Relaxed surfaces of W11Os5Ta16 (Im-3m)

Miller indices refer to the conventional cell with roughly a = 12.8 Å. A slab's termination, or an adsorbate's site, needn't be the most stable one. Unless it was free, the lattice is the bulk crystal's, which may come from another functional.

A (110) slab (20 Os, 64 Ta and 44 W atoms), relaxed in r2SCAN with the first 64 atoms held:
128
Lattice="11.1089 0 0 -3.703 10.4736 0 0 0 30.7893" pbc="T T F"
W 0 0 11.991
Ta 2.772 0.006 11.991
W 5.554 0 11.985
Ta -0.918 2.615 11.991
Os 1.851 2.618 11.985
Ta 4.621 2.622 11.98
W 7.406 2.618 11.985
W -1.851 5.237 11.985
Ta 0.931 5.23 11.98
W 3.703 5.237 11.98
Ta 6.475 5.243 11.98
W 0 7.855 11.985
Ta 2.785 7.852 11.98
Os 5.554 7.855 11.985
Ta 8.324 7.858 11.991
Ta 4.634 10.467 11.991
Ta 0.922 1.304 14.262
W 3.698 1.308 14.256
Ta 6.484 1.304 14.261
Os 9.271 1.3 14.269
W 0 3.923 14.256
Ta 2.772 3.92 14.25
W 5.554 3.928 14.253
Ta 8.337 3.926 14.261
Ta -0.931 6.548 14.261
W 1.851 6.546 14.253
Ta 4.634 6.554 14.25
W 7.406 6.551 14.256
Os -1.865 9.174 14.269
Ta 0.922 9.169 14.261
W 3.708 9.166 14.256
Ta 6.484 9.169 14.262
W 0 0 16.52
Ta 2.767 0 16.52
Os 5.554 0 16.52
Ta 8.342 0 16.52
Ta -0.922 2.608 16.52
Os 1.838 2.6 16.52
Ta 4.625 2.609 16.52
W 7.411 2.615 16.52
Os -1.851 5.237 16.52
Ta 0.918 5.23 16.52
W 3.703 5.237 16.52
Ta 6.488 5.243 16.52
Ta -2.781 7.865 16.52
W -0.005 7.858 16.52
Ta 2.781 7.865 16.52
Os 5.568 7.874 16.52
Ta 0.922 1.304 18.779
W 3.698 1.308 18.785
Ta 6.484 1.304 18.78
Os 9.271 1.3 18.772
W 0 3.923 18.785
Ta 2.772 3.92 18.791
W 5.554 3.928 18.788
Ta 8.337 3.926 18.78
Ta -0.931 6.548 18.78
W 1.851 6.546 18.788
Ta 4.634 6.554 18.791
W 7.406 6.551 18.785
Os -1.865 9.174 18.772
Ta 0.922 9.169 18.78
W 3.708 9.166 18.785
Ta 6.484 9.169 18.779
W 0 0 7.48
Ta 2.789 0.019 7.474
Ta -0.912 2.636 7.474
Ta 4.62 2.615 7.496
W 7.411 2.615 7.491
Ta 0.925 5.227 7.496
W 3.703 5.237 7.49
Ta 6.481 5.246 7.496
Ta 8.318 7.838 7.474
W -0.005 7.859 7.491
Ta 2.786 7.859 7.496
Ta 4.617 10.455 7.474
Os 5.554 0 7.596
Os 1.851 2.618 7.605
Os -1.851 5.237 7.596
Os 5.555 7.855 7.605
Ta 0.928 1.312 9.707
W 3.704 1.317 9.718
Ta 6.482 1.312 9.697
W 9.26 1.307 9.694
W 0.007 3.931 9.718
Ta 2.786 3.94 9.7
Os 5.544 3.935 9.689
Ta 8.33 3.925 9.697
Ta -0.924 6.548 9.697
Os 1.862 6.538 9.689
Ta 4.62 6.534 9.7
W 7.399 6.542 9.718
W -1.854 9.166 9.694
Ta 0.924 9.162 9.697
W 3.702 9.156 9.718
Ta 6.478 9.161 9.707
W 0 0 21.063
Ta 2.771 0.01 21.054
W 5.554 0 21.074
Ta -0.914 2.616 21.054
Os 1.853 2.621 21.072
Ta 4.623 2.616 21.063
W 7.424 2.606 21.065
W -1.851 5.237 21.074
Ta 0.925 5.231 21.063
W 3.703 5.237 21.058
Ta 6.481 5.243 21.063
W -0.018 7.868 21.065
Ta 2.783 7.858 21.063
Os 5.553 7.853 21.072
Ta 8.32 7.857 21.054
Ta 4.635 10.463 21.054
Os 5.531 3.944 23.171
Os 1.875 6.529 23.171
Ta 0.939 1.329 23.284
W 3.698 1.296 23.292
Ta 6.478 1.323 23.3
W 9.257 1.309 23.288
W -0.011 3.918 23.292
Ta 8.318 3.925 23.3
Ta 2.795 3.952 23.287
Ta -0.912 6.548 23.3
Ta 4.611 6.521 23.287
W 7.417 6.555 23.292
Ta 6.467 9.145 23.284
W -1.852 9.164 23.288
Ta 0.928 9.151 23.3
W 3.708 9.178 23.292

A (110) slab (20 Os, 64 Ta and 44 W atoms), relaxed in r2SCAN with the first 64 atoms held:
128
Lattice="11.1089 0 0 -3.703 10.4736 0 0 0 30.7815" pbc="T T F"
W 0 0 11.991
Ta 2.785 0.007 11.991
Os 5.554 0 11.991
Ta -0.922 2.628 11.991
Os 1.865 2.637 11.991
Ta 4.625 2.629 11.991
W 7.401 2.622 11.991
Os -1.851 5.237 11.991
Ta 0.936 5.237 11.991
W 3.703 5.237 11.991
Ta 6.469 5.237 11.991
Ta 2.781 7.845 11.991
Os 5.541 7.837 11.991
Ta 8.328 7.846 11.991
W 0.005 7.852 11.991
Ta 4.621 10.467 11.991
Ta 2.781 3.933 14.25
Os 5.541 3.937 14.242
Os 1.865 6.537 14.242
Ta 4.625 6.541 14.25
Ta 0.931 1.317 14.261
W 3.703 1.314 14.256
Ta 6.475 1.311 14.25
W 9.257 1.309 14.258
W 0.005 3.929 14.256
Ta 8.328 3.932 14.25
Ta -0.922 6.541 14.25
W 7.401 6.544 14.256
W -1.851 9.164 14.258
Ta 0.931 9.163 14.25
W 3.703 9.159 14.256
Ta 6.475 9.156 14.261
W 0 0 16.532
Ta 2.772 0.006 16.532
W 5.554 0 16.526
Ta -0.918 2.615 16.532
Os 1.851 2.618 16.526
Ta 4.621 2.622 16.52
W 7.406 2.618 16.526
W -1.851 5.237 16.526
Ta 0.931 5.23 16.52
W 3.703 5.237 16.52
Ta 6.475 5.243 16.52
W 0 7.855 16.526
Ta 2.785 7.852 16.52
Os 5.554 7.855 16.526
Ta 8.324 7.858 16.532
Ta 4.634 10.467 16.532
Ta 0.922 1.304 18.802
W 3.698 1.308 18.797
Ta 6.484 1.304 18.802
Os 9.271 1.3 18.81
W 0 3.923 18.797
Ta 2.772 3.92 18.791
W 5.554 3.928 18.794
Ta 8.337 3.926 18.802
Ta -0.931 6.548 18.802
W 1.851 6.546 18.794
Ta 4.634 6.554 18.791
W 7.406 6.551 18.797
Os -1.865 9.174 18.81
Ta 0.922 9.169 18.802
W 3.708 9.166 18.797
Ta 6.484 9.169 18.802
W 0 0 7.505
Ta 2.782 0.016 7.487
W 5.554 0 7.492
Ta -0.912 2.628 7.487
Ta 4.615 2.624 7.503
W 7.403 2.621 7.473
W -1.851 5.237 7.492
Ta 0.935 5.225 7.503
W 3.703 5.237 7.527
Ta 6.471 5.248 7.503
Ta 2.791 7.85 7.503
Ta 8.318 7.845 7.487
W 0.003 7.853 7.473
Ta 4.624 10.458 7.487
Os 1.85 2.616 7.637
Os 5.556 7.858 7.637
Ta 0.929 1.314 9.724
W 3.721 1.306 9.725
Ta 6.475 1.316 9.724
W 9.25 1.314 9.708
W -0.009 3.943 9.725
Ta 2.786 3.939 9.724
Os 5.55 3.93 9.718
Ta 8.324 3.931 9.724
Ta -0.918 6.543 9.724
Os 1.856 6.543 9.718
Ta 4.62 6.534 9.724
W 7.415 6.53 9.725
W -1.844 9.159 9.708
Ta 0.931 9.158 9.724
W 3.685 9.168 9.725
Ta 6.477 9.16 9.724
W 0 0 21.05
Ta 2.773 0.004 21.062
Os 5.554 0 21.08
Ta -0.921 2.616 21.062
Os 1.839 2.6 21.083
Ta 4.626 2.606 21.072
W 7.4 2.622 21.061
Os -1.851 5.237 21.08
Ta 0.915 5.23 21.072
W 3.703 5.237 21.081
Ta 6.491 5.244 21.072
W 0.006 7.851 21.061
Ta 2.78 7.868 21.072
Os 5.567 7.873 21.083
Ta 8.327 7.858 21.062
Ta 4.633 10.47 21.062
Os 9.271 1.299 23.149
Os -1.865 9.174 23.149
Ta 0.916 1.295 23.275
W 3.721 1.327 23.282
Ta 6.499 1.301 23.285
Ta 2.767 3.914 23.288
W 5.568 3.918 23.306
Ta 8.346 3.912 23.285
W 0.01 3.951 23.282
W 7.396 6.523 23.282
Ta -0.94 6.561 23.285
W 1.838 6.555 23.306
Ta 4.639 6.56 23.288
W 3.684 9.147 23.282
Ta 0.907 9.173 23.285
Ta 6.49 9.179 23.275

A (211) slab (20 Os, 64 Ta and 44 W atoms), relaxed in r2SCAN with the first 64 atoms held:
128
Lattice="11.1089 0 0 0 18.1408 0 0 0 24.0911" pbc="T T F"
Ta 0.918 0 10.08
W 3.703 0 10.087
Ta 6.488 0 10.094
Os 9.257 0 10.087
Ta 0.931 4.541 10.081
W 3.703 4.541 10.087
Ta 6.475 4.541 10.093
W 9.257 4.535 10.087
Ta 0.936 9.07 10.087
W 3.703 9.07 10.087
Ta 6.469 9.07 10.087
Os 9.257 9.07 10.087
Ta 0.931 13.6 10.081
W 3.703 13.6 10.087
Ta 6.475 13.6 10.093
W 9.257 13.606 10.087
W 1.851 2.268 11.396
Ta 4.634 2.27 11.404
W 7.406 2.265 11.401
Ta 10.177 2.259 11.398
Os 1.865 6.819 11.387
Ta 4.625 6.812 11.391
W 7.401 6.806 11.395
Ta 10.187 6.811 11.391
Os 1.865 11.322 11.387
Ta 4.625 11.329 11.391
W 7.401 11.335 11.395
Ta 10.187 11.33 11.391
W 1.851 15.873 11.396
Ta 4.634 15.871 11.404
W 7.406 15.876 11.401
Ta 10.177 15.882 11.398
Ta 2.781 0 12.715
Os 5.568 0 12.724
Ta 8.328 0 12.716
W 11.104 0 12.709
W 0 4.535 12.705
Ta 2.785 4.541 12.702
Os 5.554 4.535 12.705
Ta 8.324 4.53 12.709
W 0.005 9.07 12.702
Ta 2.781 9.07 12.695
Os 5.541 9.07 12.687
Ta 8.328 9.07 12.696
W 0 13.606 12.705
Ta 2.785 13.6 12.702
Os 5.554 13.606 12.705
Ta 8.324 13.611 12.709
Ta 0.922 2.259 14.019
W 3.708 2.265 14.016
Ta 6.484 2.259 14.02
Os 9.244 2.251 14.024
Ta 0.931 6.811 14.013
W 3.703 6.806 14.01
Ta 6.475 6.8 14.007
W 9.257 6.803 14.015
Ta 0.931 11.33 14.013
W 3.703 11.335 14.01
Ta 6.475 11.341 14.007
W 9.257 11.338 14.015
Ta 0.922 15.882 14.019
W 3.708 15.876 14.016
Ta 6.484 15.882 14.02
Os 9.244 15.889 14.024
Ta 4.503 0 7.608
W 7.307 0 7.617
Ta 10.053 0 7.603
W 7.307 4.528 7.612
Ta 10.099 4.542 7.586
Ta 4.525 4.611 7.619
Ta 4.558 9.07 7.647
W 7.33 9.07 7.62
Ta 10.073 9.07 7.623
Ta 4.525 13.53 7.619
W 7.307 13.613 7.612
Ta 10.099 13.599 7.586
Os 1.764 0 7.726
Os 1.797 4.564 7.716
Os 1.807 9.07 7.733
Os 1.797 13.577 7.716
Ta 2.763 2.285 8.723
W 5.552 2.271 8.748
Ta 2.745 6.818 8.726
Ta 2.745 11.323 8.726
Ta 2.763 15.855 8.723
W 5.552 15.87 8.748
Ta 8.334 2.277 8.774
W 11.073 2.266 8.753
Os 5.485 6.814 8.809
Ta 8.285 6.805 8.779
W 11.056 6.805 8.767
Os 5.485 11.327 8.809
Ta 8.285 11.336 8.779
W 11.056 11.336 8.767
Ta 8.334 15.864 8.774
W 11.073 15.875 8.753
Os 1.912 0 15.305
W 7.466 0 15.339
Ta 10.229 0 15.325
W 7.418 4.548 15.349
Ta 10.182 4.526 15.326
Os 1.912 9.07 15.275
Ta 4.645 9.07 15.306
Ta 10.226 9.07 15.321
W 7.418 13.593 15.349
Ta 10.182 13.615 15.326
Ta 4.67 0 15.371
W 1.852 4.538 15.37
Ta 4.619 4.521 15.359
W 7.415 9.07 15.351
W 1.852 13.603 15.37
Ta 4.619 13.62 15.359
Os 5.615 2.244 16.37
Os 5.615 15.897 16.37
Ta 2.868 2.21 16.487
Ta 8.448 2.25 16.487
W 0.103 2.277 16.497
W 0.113 6.788 16.474
W 5.656 6.816 16.485
Ta 8.463 6.792 16.507
Ta 2.906 6.882 16.491
Ta 2.906 11.258 16.491
W 5.656 11.325 16.485
Ta 8.463 11.349 16.507
W 0.113 11.353 16.474
W 0.103 15.864 16.497
Ta 2.868 15.931 16.487
Ta 8.448 15.891 16.487

A (100) slab (20 Os, 64 Ta and 44 W atoms), relaxed in r2SCAN with the first 64 atoms held:
128
Lattice="12.8275 0 0 0 12.8275 0 0 0 26.1567" pbc="T T F"
W 0 0 10.68
W 3.207 0 10.68
W 6.414 0 10.68
W 9.621 0 10.68
W 0 3.207 10.68
W 3.211 3.211 10.68
Os 6.414 3.23 10.68
W 9.617 3.211 10.68
W 0 6.414 10.68
Os 3.23 6.414 10.68
W 6.414 6.414 10.68
Os 9.598 6.414 10.68
W 0 9.621 10.68
W 3.211 9.617 10.68
Os 6.414 9.598 10.68
W 9.617 9.617 10.68
Ta 1.605 1.605 12.293
Ta 4.808 1.613 12.285
Ta 8.019 1.613 12.285
Ta 11.222 1.605 12.293
Ta 1.613 4.808 12.285
Ta 4.817 4.817 12.277
Ta 8.011 4.817 12.277
Ta 11.214 4.808 12.285
Ta 1.613 8.019 12.285
Ta 4.817 8.011 12.277
Ta 8.011 8.011 12.277
Ta 11.214 8.019 12.285
Ta 1.605 11.222 12.293
Ta 4.808 11.214 12.285
Ta 8.019 11.214 12.285
Ta 11.222 11.222 12.293
Os 0 0 13.909
W 3.203 0 13.891
W 6.414 0 13.887
W 9.625 0 13.891
W 0 3.203 13.891
Os 3.207 3.207 13.887
W 6.414 3.211 13.883
Os 9.621 3.207 13.887
W 0 6.414 13.887
W 3.211 6.414 13.883
Os 6.414 6.414 13.864
W 9.617 6.414 13.883
W 0 9.625 13.891
Os 3.207 9.621 13.887
W 6.414 9.617 13.883
Os 9.621 9.621 13.887
Ta 1.597 1.597 15.496
Ta 4.8 1.605 15.488
Ta 8.027 1.605 15.488
Ta 11.23 1.597 15.496
Ta 1.605 4.8 15.488
Ta 4.808 4.808 15.48
Ta 8.019 4.808 15.48
Ta 11.222 4.8 15.488
Ta 1.605 8.027 15.488
Ta 4.808 8.019 15.48
Ta 8.019 8.019 15.48
Ta 11.222 8.027 15.488
Ta 1.597 11.23 15.496
Ta 4.8 11.222 15.488
Ta 8.027 11.222 15.488
Ta 11.23 11.23 15.496
W 6.414 0 7.45
W 0 6.414 7.45
W 3.618 0 7.484
W 9.209 0 7.484
W 6.414 2.798 7.463
W 0 3.618 7.484
W 2.798 6.414 7.463
W 10.03 6.414 7.463
W 0 9.209 7.484
W 6.414 10.03 7.463
Os 0 0 7.701
Os 3.254 3.254 7.709
Os 9.573 3.254 7.709
Os 6.414 6.414 7.708
Os 3.254 9.573 7.709
Os 9.573 9.573 7.709
Ta 1.612 1.612 8.963
Ta 11.215 1.612 8.963
Ta 4.822 4.822 8.982
Ta 8.006 4.822 8.982
Ta 4.822 8.006 8.982
Ta 8.006 8.006 8.982
Ta 1.612 11.215 8.963
Ta 11.215 11.215 8.963
Ta 4.806 1.619 9.127
Ta 8.022 1.619 9.127
Ta 1.619 4.806 9.127
Ta 11.208 4.806 9.127
Ta 1.619 8.022 9.127
Ta 11.208 8.022 9.127
Ta 4.806 11.208 9.127
Ta 8.022 11.208 9.127
Os 3.181 0 17.146
W 6.414 0 17.122
Os 9.646 0 17.146
Os 0 3.181 17.146
W 3.186 3.186 17.127
W 6.414 3.206 17.147
W 9.641 3.186 17.127
W 0 6.414 17.122
W 3.206 6.414 17.147
W 9.622 6.414 17.147
Os 0 9.646 17.146
W 3.186 9.641 17.127
W 6.414 9.622 17.147
W 9.641 9.641 17.127
W 0 0 17.169
W 6.414 6.414 17.178
Ta 4.833 1.507 18.617
Ta 7.995 1.507 18.617
Ta 1.661 1.661 18.575
Ta 11.167 1.661 18.575
Ta 1.507 4.833 18.617
Ta 4.763 4.763 18.563
Ta 8.065 4.763 18.563
Ta 11.321 4.833 18.617
Ta 1.507 7.995 18.617
Ta 11.321 7.995 18.617
Ta 4.763 8.065 18.563
Ta 8.065 8.065 18.563
Ta 1.661 11.167 18.575
Ta 11.167 11.167 18.575
Ta 4.833 11.321 18.617
Ta 7.995 11.321 18.617
